Relaxed structures from a DFT study of Zn on Ge's site at the 90° Shockley partial in Ge (Fd-3m)

They can include metastable forms and reference structures, such as a clean host or a free molecule. Learned potentials proposed many of the starting structures, and made any amorphous part.

The defect in the dipole's cell (Ge575Zn, charge -2), relaxed in r2SCAN:
576
Lattice="19.6782 -19.7375 0.0104 21.9969 19.7375 -0.0297 0 0 16.0607" pbc="T T T"
Ge 20.503 -16.854 0.014
Ge 22.784 -16.017 0.013
Ge 22.693 -13.559 0.009
Ge 18.046 -12.739 0.012
Ge 24.971 -12.692 0.007
Ge 11.003 -10.324 0.011
Ge 18.021 -10.271 0.007
Ge 24.947 -10.249 0.003
Ge 20.342 -9.449 0.007
Ge 20.377 -6.986 0.008
Ge 27.271 -6.99 -0.005
Ge 15.73 -6.162 0.001
Ge 22.701 -6.159 0.004
Ge 29.576 -6.187 0.017
Ge 8.612 -6.149 0.007
Ge 36.327 -3.809 -0.014
Ge 15.835 -3.692 0.002
Ge 22.812 -3.697 0.005
Ge 29.616 -3.743 0.024
Ge 3.827 -2.876 0.02
Ge 18.208 -2.88 0.001
Ge 25.143 -2.867 -0.005
Ge 18.525 -0.427 0.009
Ge 1.126 0.416 0.032
Ge 20.859 0.417 -0.011
Ge 7.671 2.918 -0.006
Ge 21.152 2.871 0.001
Ge 14.355 3.019 0.016
Ge 23.499 3.699 -0.002
Ge 37.818 3.696 -0.002
Ge 16.658 3.764 0.003
Ge 30.629 6.043 0.023
Ge 16.72 6.2 0.006
Ge 23.612 6.162 -0.002
Ge 19.027 7.004 -0.001
Ge 25.956 6.968 -0.003
Ge 25.984 9.439 -0.003
Ge 12.158 9.459 -0.013
Ge 19.048 9.452 0.002
Ge 14.458 10.256 0.023
Ge 21.352 10.281 -0.007
Ge 28.319 10.256 0.006
Ge 21.314 12.738 -0.009
Ge 28.288 12.734 -0.006
Ge 16.723 13.499 -0.01
Ge 23.619 13.564 -0.012
Ge 23.521 16.025 -0.013
Ge 18.894 16.835 -0.014
Ge 3.492 -0.412 0.082
Ge 7.949 0.449 0.071
Ge 14.432 12.687 0.056
Ge 31.925 -2.988 0.165
Ge 13.924 0.641 0.275
Ge 32.497 -0.648 0.652
Ge 11.604 0.648 1.304
Ge 34.794 -0.637 1.724
Ge 11.041 3.001 1.84
Ge 12.196 -6.087 1.941
Ge 12.233 -3.581 1.874
Ge 24.342 0.41 1.938
Ge 8.715 7.071 1.937
Ge 17.05 -16.852 2.018
Ge 19.342 -16.015 2.026
Ge 19.233 -13.557 2.016
Ge 26.124 -13.525 1.998
Ge 14.494 -12.806 2.01
Ge 21.535 -12.731 2.015
Ge 14.497 -10.308 2.005
Ge 21.503 -10.272 2.011
Ge 28.377 -10.245 1.982
Ge 16.835 -9.468 2.017
Ge 30.69 -9.489 2.003
Ge 9.838 -9.447 2.018
Ge 23.806 -9.435 2.013
Ge 30.686 -7.071 2.009
Ge 16.874 -6.987 2.02
Ge 23.838 -6.983 2.011
Ge 9.843 -6.935 2.01
Ge 19.22 -6.171 2.017
Ge 26.147 -6.162 2.003
Ge 5.032 -3.688 2.033
Ge 19.33 -3.703 2.021
Ge 26.244 -3.708 2.005
Ge 35.227 -3.024 2.012
Ge 21.679 -2.873 2.009
Ge 28.555 -2.902 2.04
Ge 7.355 -2.828 2.042
Ge 14.678 -2.818 1.987
Ge 21.971 -0.418 1.991
Ge 28.826 -0.44 1.955
Ge 17.493 0.423 2.039
Ge 39.369 0.42 1.987
Ge 4.264 2.888 2.014
Ge 17.717 2.88 2.015
Ge 24.644 2.865 2.003
Ge 34.153 3.509 1.968
Ge 27.031 3.642 1.989
Ge 20.038 3.703 2.01
Ge 6.508 3.77 1.98
Ge 13.269 3.899 1.997
Ge 34.149 6.034 1.975
Ge 27.128 6.125 1.998
Ge 20.146 6.161 2.007
Ge 13.297 6.304 2.011
Ge 29.492 6.926 2.028
Ge 15.608 7.035 2.014
Ge 22.466 6.993 2.004
Ge 29.502 9.426 2.019
Ge 15.611 9.462 2.026
Ge 22.5 9.455 2.004
Ge 17.905 10.277 2.011
Ge 24.823 10.278 2
Ge 17.866 12.719 2.01
Ge 24.794 12.746 2
Ge 20.152 13.556 2.001
Ge 27.116 13.581 2.001
Ge 20.05 16.007 1.992
Ge 22.329 16.848 1.993
Ge 22.015 19.311 2.004
Ge 32.977 -6.285 2.107
Ge 15.178 -0.386 2.085
Ge 4.668 0.436 2.088
Ge 31.665 2.786 2.079
Ge 32.961 -3.866 2.165
Ge 7.083 -0.356 2.196
Ge 31.126 0.36 2.396
Ge 11.74 -0.358 3.608
Ge 35.756 0.349 3.826
Ge 11.129 -2.767 3.909
Ge 38.171 -0.435 3.937
Ge 27.675 0.384 3.935
Ge 9.887 3.856 3.861
Ge 9.872 6.28 3.921
Ge 20.515 -16.849 4.032
Ge 22.793 -16.008 4.033
Ge 15.719 -13.59 4.014
Ge 22.69 -13.557 4.023
Ge 18.041 -12.755 4.021
Ge 24.977 -12.725 4.017
Ge 11.002 -10.316 4.023
Ge 18.018 -10.287 4.019
Ge 24.94 -10.281 4.015
Ge 20.34 -9.461 4.019
Ge 27.232 -9.46 3.998
Ge 13.33 -9.438 4.005
Ge 20.377 -6.998 4.018
Ge 27.238 -7.033 4.01
Ge 13.349 -6.931 3.984
Ge 29.548 -6.299 4.014
Ge 22.698 -6.164 4.017
Ge 8.682 -6.059 4.029
Ge 15.711 -6.134 4.026
Ge 29.575 -3.893 4.025
Ge 36.334 -3.775 4.046
Ge 15.789 -3.651 4.034
Ge 22.806 -3.706 4.013
Ge 8.669 -3.537 4.023
Ge 3.798 -2.885 4.03
Ge 18.184 -2.865 4.029
Ge 25.129 -2.88 4.008
Ge 3.475 -0.421 4.037
Ge 25.359 -0.422 3.984
Ge 1.149 0.426 4.012
Ge 20.874 0.415 4.035
Ge 28.163 2.819 4.03
Ge 35.473 2.823 3.959
Ge 14.29 2.908 3.981
Ge 21.156 2.871 4.018
Ge 7.622 3.018 4.013
Ge 16.601 3.71 4.017
Ge 23.501 3.698 4.007
Ge 37.8 3.677 3.983
Ge 16.697 6.163 4.02
Ge 23.62 6.166 4.008
Ge 32.996 6.91 4
Ge 19.007 6.981 4.013
Ge 25.967 6.979 4
Ge 12.159 7.075 4.015
Ge 19.037 9.432 4.013
Ge 12.153 9.493 4.022
Ge 26.001 9.46 4.005
Ge 14.469 10.242 4.045
Ge 21.339 10.27 4.011
Ge 28.339 10.3 4.013
Ge 21.305 12.728 4.009
Ge 28.334 12.795 4.007
Ge 16.721 13.521 4.028
Ge 23.607 13.555 4.005
Ge 23.502 16.012 3.999
Ge 18.9 16.849 3.999
Ge 18.502 -0.412 4.087
Ge 14.034 0.445 4.063
Ge 30.617 3.562 4.143
Ge 30.637 6.072 4.072
Ge 14.451 12.662 4.081
Ge 31.806 -2.998 4.182
Ge 8.05 0.629 4.299
Ge 31.244 -0.641 4.709
Ge 10.359 0.641 5.342
Ge 28.925 -0.636 5.752
Ge 39.347 0.41 5.944
Ge 10.92 2.983 5.87
Ge 17.01 -16.863 6.03
Ge 19.316 -16.03 6.035
Ge 19.22 -13.569 6.033
Ge 26.124 -13.508 6.039
Ge 14.546 -12.751 6.025
Ge 21.525 -12.743 6.032
Ge 14.522 -10.271 6.012
Ge 21.491 -10.285 6.03
Ge 28.386 -10.254 6.001
Ge 9.837 -9.452 6.034
Ge 16.856 -9.452 6.025
Ge 23.795 -9.455 6.022
Ge 30.686 -9.456 6.038
Ge 16.89 -6.981 6.022
Ge 23.819 -7.007 6.025
Ge 30.681 -7.035 6.047
Ge 9.842 -6.945 6.032
Ge 19.232 -6.168 6.024
Ge 26.124 -6.199 6.018
Ge 12.19 -6.096 6.008
Ge 26.188 -3.762 6.021
Ge 5.013 -3.706 6.027
Ge 19.344 -3.706 6.024
Ge 12.22 -3.592 5.984
Ge 28.492 -3.015 6.009
Ge 21.692 -2.873 6.023
Ge 35.171 -2.918 6.03
Ge 7.317 -2.823 6.019
Ge 21.99 -0.42 6.034
Ge 34.895 -0.448 5.957
Ge 24.326 0.423 6.015
Ge 4.275 2.901 6.027
Ge 17.696 2.872 6.028
Ge 24.632 2.878 6.021
Ge 13.23 3.744 5.998
Ge 20.025 3.696 6.019
Ge 27.008 3.682 6.018
Ge 34.313 3.653 6.019
Ge 6.523 3.795 6.042
Ge 34.221 6.132 6.011
Ge 13.266 6.19 6.007
Ge 20.14 6.157 6.02
Ge 27.11 6.154 6.019
Ge 15.574 6.987 6.03
Ge 22.464 6.984 6.015
Ge 29.468 6.958 6.048
Ge 8.732 7.051 5.957
Ge 15.595 9.426 6.047
Ge 22.497 9.447 6.016
Ge 29.494 9.448 6.027
Ge 17.897 10.246 6.022
Ge 24.819 10.268 6.013
Ge 17.87 12.688 6.02
Ge 24.788 12.735 6.009
Ge 20.148 13.557 6.015
Ge 27.105 13.568 6.01
Ge 20.056 16.016 6.011
Ge 22.338 16.853 6.009
Ge 22.036 19.321 5.983
Ge 32.98 -6.261 6.091
Ge 32.952 -3.838 6.146
Ge 14.632 -2.817 6.067
Ge 6.804 -0.384 6.128
Ge 4.501 0.433 6.068
Ge 17.32 0.427 6.096
Ge 31.984 2.799 6.135
Ge 14.893 -0.349 6.203
Ge 32.613 0.386 6.44
Ge 10.228 -0.39 7.62
Ge 10.851 -2.804 7.915
Ge 27.959 0.347 7.862
Ge 36.035 0.383 7.934
Ge 9.889 3.844 7.912
Ge 20.509 -16.853 8.041
Ge 22.788 -16.016 8.04
Ge 15.728 -13.569 8.044
Ge 22.695 -13.558 8.039
Ge 18.048 -12.74 8.043
Ge 24.973 -12.69 8.037
Ge 11.004 -10.308 8.046
Ge 18.019 -10.272 8.04
Ge 24.949 -10.247 8.034
Ge 13.341 -9.462 8.024
Ge 20.341 -9.45 8.037
Ge 27.25 -9.427 8.009
Ge 13.375 -6.972 8
Ge 20.376 -6.987 8.038
Ge 27.273 -6.987 8.026
Ge 15.73 -6.163 8.032
Ge 22.7 -6.161 8.034
Ge 29.579 -6.183 8.05
Ge 8.612 -6.146 8.038
Ge 36.321 -3.793 8.015
Ge 8.527 -3.67 8.027
Ge 15.834 -3.692 8.033
Ge 22.81 -3.698 8.035
Ge 18.207 -2.88 8.032
Ge 25.142 -2.872 8.027
Ge 18.524 -0.427 8.039
Ge 25.53 -0.427 7.961
Ge 38.34 -0.432 7.989
Ge 20.858 0.416 8.02
Ge 28.206 2.819 7.988
Ge 35.512 2.823 8.044
Ge 7.673 2.919 8.025
Ge 21.143 2.87 8.027
Ge 14.353 3.019 8.048
Ge 23.486 3.701 8.024
Ge 37.821 3.7 8.026
Ge 16.656 3.763 8.035
Ge 30.643 6.083 8.044
Ge 16.72 6.199 8.038
Ge 23.607 6.164 8.026
Ge 9.865 6.266 7.966
Ge 32.997 6.922 8.024
Ge 12.163 7.04 8.009
Ge 19.026 7.004 8.029
Ge 25.95 6.975 8.029
Ge 25.981 9.444 8.024
Ge 12.159 9.461 8.018
Ge 19.048 9.451 8.032
Ge 21.35 10.282 8.024
Ge 28.313 10.267 8.034
Ge 21.314 12.74 8.022
Ge 28.286 12.742 8.021
Ge 16.721 13.509 8.017
Ge 23.619 13.566 8.019
Ge 23.522 16.026 8.018
Ge 18.893 16.837 8.017
Ge 29.616 -3.737 8.06
Ge 3.827 -2.874 8.051
Ge 3.493 -0.411 8.112
Ge 1.128 0.416 8.062
Ge 7.95 0.45 8.102
Ge 30.628 3.576 8.067
Ge 14.46 10.255 8.053
Ge 14.434 12.687 8.088
Ge 31.927 -2.973 8.19
Ge 13.923 0.641 8.305
Ge 32.483 -0.628 8.73
Ge 11.603 0.648 9.335
Ge 34.797 -0.624 9.774
Ge 12.234 -3.58 9.904
Ge 11.041 3.001 9.872
Ge 17.056 -16.851 10.048
Ge 19.346 -16.014 10.048
Ge 19.234 -13.556 10.048
Ge 26.124 -13.524 10.029
Ge 21.535 -12.73 10.044
Ge 14.498 -10.306 10.042
Ge 21.504 -10.272 10.041
Ge 28.377 -10.244 10.014
Ge 16.836 -9.467 10.05
Ge 30.69 -9.487 10.034
Ge 23.806 -9.435 10.042
Ge 30.684 -7.068 10.043
Ge 23.838 -6.983 10.042
Ge 9.843 -6.934 10.041
Ge 19.22 -6.17 10.048
Ge 26.147 -6.162 10.035
Ge 12.196 -6.086 9.972
Ge 26.244 -3.708 10.038
Ge 35.221 -3.017 10.044
Ge 21.68 -2.873 10.041
Ge 14.678 -2.817 10.017
Ge 21.974 -0.418 10.021
Ge 28.825 -0.44 10.003
Ge 24.347 0.409 9.972
Ge 39.367 0.42 10.022
Ge 4.264 2.888 10.044
Ge 17.717 2.879 10.046
Ge 24.645 2.866 10.014
Ge 27.03 3.644 10.015
Ge 20.038 3.703 10.041
Ge 6.508 3.771 10.01
Ge 13.269 3.899 10.029
Ge 34.151 6.038 10.034
Ge 27.127 6.128 10.021
Ge 20.146 6.161 10.037
Ge 13.297 6.304 10.042
Ge 15.608 7.035 10.045
Ge 22.466 6.993 10.035
Ge 8.715 7.072 9.968
Ge 29.501 9.429 10.034
Ge 22.5 9.456 10.034
Ge 17.905 10.277 10.038
Ge 24.823 10.279 10.032
Ge 17.866 12.719 10.036
Ge 24.795 12.746 10.03
Ge 20.152 13.556 10.031
Ge 27.116 13.581 10.032
Ge 20.05 16.007 10.024
Ge 22.329 16.848 10.023
Ge 22.014 19.311 10.032
Ge 14.496 -12.804 10.052
Ge 9.838 -9.444 10.057
Ge 16.875 -6.986 10.052
Ge 32.974 -6.279 10.133
Ge 5.032 -3.688 10.064
Ge 19.331 -3.702 10.051
Ge 28.556 -2.901 10.078
Ge 7.355 -2.827 10.073
Ge 15.178 -0.386 10.115
Ge 4.669 0.436 10.119
Ge 17.493 0.422 10.069
Ge 34.157 3.513 10.051
Ge 29.49 6.932 10.067
Ge 15.611 9.462 10.057
Ge 32.956 -3.858 10.197
Ge 7.083 -0.356 10.226
Ge 31.669 2.799 10.168
Ge 31.113 0.371 10.475
Ge 11.74 -0.359 11.639
Ge 11.13 -2.768 11.939
Ge 35.755 0.357 11.887
Ge 9.885 3.856 11.893
Ge 24.976 -12.726 12.047
Ge 24.939 -10.281 12.046
Ge 20.342 -9.459 12.049
Ge 27.231 -9.461 12.029
Ge 13.329 -9.436 12.04
Ge 20.38 -6.996 12.049
Ge 27.237 -7.033 12.041
Ge 13.349 -6.931 12.015
Ge 29.544 -6.296 12.047
Ge 22.699 -6.161 12.047
Ge 22.81 -3.703 12.044
Ge 25.131 -2.874 12.04
Ge 25.371 -0.417 12.018
Ge 38.165 -0.436 11.969
Ge 1.147 0.425 12.042
Ge 27.681 0.407 11.975
Ge 28.176 2.844 12.037
Ge 35.494 2.835 12.04
Ge 14.291 2.907 12.012
Ge 21.165 2.871 12.044
Ge 7.62 3.017 12.045
Ge 16.604 3.71 12.049
Ge 23.513 3.696 12.033
Ge 37.812 3.676 12.007
Ge 23.624 6.165 12.035
Ge 9.871 6.279 11.952
Ge 19.009 6.981 12.043
Ge 25.971 6.975 12.032
Ge 12.159 7.074 12.045
Ge 19.037 9.433 12.042
Ge 26.003 9.456 12.033
Ge 21.341 10.269 12.042
Ge 28.344 10.291 12.043
Ge 21.305 12.727 12.039
Ge 28.336 12.787 12.034
Ge 23.608 13.553 12.035
Ge 23.501 16.011 12.03
Ge 18.899 16.849 12.03
Ge 20.512 -16.849 12.06
Ge 22.79 -16.009 12.061
Ge 15.723 -13.589 12.055
Ge 22.689 -13.558 12.053
Ge 18.041 -12.752 12.052
Ge 11.003 -10.326 12.057
Ge 18.022 -10.284 12.051
Ge 8.682 -6.061 12.06
Ge 15.712 -6.133 12.057
Ge 29.579 -3.89 12.062
Ge 36.337 -3.783 12.073
Ge 15.79 -3.65 12.064
Ge 8.669 -3.538 12.053
Ge 3.798 -2.886 12.061
Ge 18.185 -2.864 12.06
Ge 3.474 -0.422 12.067
Ge 18.504 -0.411 12.117
Ge 14.034 0.445 12.094
Ge 20.877 0.416 12.065
Ge 30.623 6.048 12.086
Ge 16.698 6.164 12.051
Ge 32.985 6.9 12.056
Ge 12.152 9.493 12.053
Ge 14.466 10.247 12.073
Ge 14.448 12.668 12.11
Ge 16.721 13.517 12.053
Ge 31.804 -2.986 12.207
Ge 30.606 3.56 12.24
Ge 8.049 0.628 12.33
Ge 31.307 -0.626 12.789
Ge 10.359 0.64 13.373
Ge 28.954 -0.614 13.785
Ge 10.92 2.982 13.901
Ge 14.535 -10.26 14.042
Ge 28.385 -10.256 14.031
Ge 26.126 -6.194 14.049
Ge 12.19 -6.097 14.039
Ge 12.22 -3.593 14.015
Ge 28.497 -2.994 14.039
Ge 7.316 -2.824 14.049
Ge 34.879 -0.491 13.998
Ge 24.329 0.427 14.045
Ge 39.346 0.409 13.975
Ge 34.23 3.612 14.035
Ge 13.23 3.743 14.028
Ge 20.035 3.696 14.049
Ge 27.016 3.676 14.046
Ge 27.118 6.148 14.049
Ge 34.249 6.092 14.039
Ge 13.266 6.189 14.037
Ge 8.73 7.049 13.987
Ge 22.469 6.981 14.045
Ge 22.5 9.444 14.046
Ge 24.824 10.263 14.043
Ge 17.869 12.687 14.048
Ge 24.789 12.731 14.04
Ge 20.148 13.556 14.045
Ge 27.107 13.56 14.041
Ge 20.056 16.014 14.041
Ge 22.337 16.853 14.039
Ge 22.033 19.32 14.012
Ge 17.013 -16.862 14.061
Ge 19.316 -16.031 14.065
Ge 19.22 -13.569 14.064
Ge 26.122 -13.509 14.069
Ge 14.542 -12.733 14.055
Ge 21.524 -12.742 14.062
Ge 21.492 -10.284 14.06
Ge 9.836 -9.456 14.065
Ge 23.795 -9.453 14.053
Ge 30.684 -9.458 14.068
Ge 16.862 -9.439 14.055
Ge 16.897 -6.972 14.052
Ge 23.821 -7.004 14.056
Ge 30.681 -7.038 14.076
Ge 9.842 -6.949 14.063
Ge 32.978 -6.257 14.12
Ge 19.237 -6.161 14.055
Ge 26.196 -3.756 14.052
Ge 5.014 -3.711 14.058
Ge 19.349 -3.701 14.054
Ge 21.695 -2.869 14.053
Ge 35.184 -2.94 14.062
Ge 14.633 -2.817 14.098
Ge 21.995 -0.417 14.064
Ge 4.5 0.432 14.098
Ge 17.322 0.427 14.126
Zn 31.951 2.806 14.144
Ge 4.269 2.9 14.058
Ge 17.704 2.872 14.059
Ge 24.642 2.881 14.051
Ge 6.518 3.794 14.073
Ge 20.144 6.158 14.05
Ge 29.478 6.947 14.079
Ge 15.574 6.989 14.059
Ge 15.594 9.428 14.076
Ge 29.496 9.435 14.058
Ge 17.897 10.245 14.051
Ge 32.953 -3.838 14.172
Ge 6.802 -0.385 14.159
Ge 14.895 -0.348 14.233
Ge 32.679 0.48 14.487
Ge 10.228 -0.391 15.651
Ge 10.85 -2.805 15.945
Ge 27.955 0.37 15.885
Ge 9.887 3.843 15.942
Ge 13.338 -9.464 16.05
Ge 27.248 -9.43 16.039
Ge 13.375 -6.975 16.03
Ge 25.535 -0.422 15.991
Ge 38.337 -0.435 16.02
Ge 36.038 0.382 15.952
Ge 28.212 2.841 16.037
Ge 35.517 2.828 16.014
Ge 30.623 3.546 16.023
Ge 9.864 6.265 15.996
Ge 32.984 6.905 16.026
Ge 12.162 7.039 16.039
Ge 15.73 -13.571 16.064
Ge 8.527 -3.672 16.058
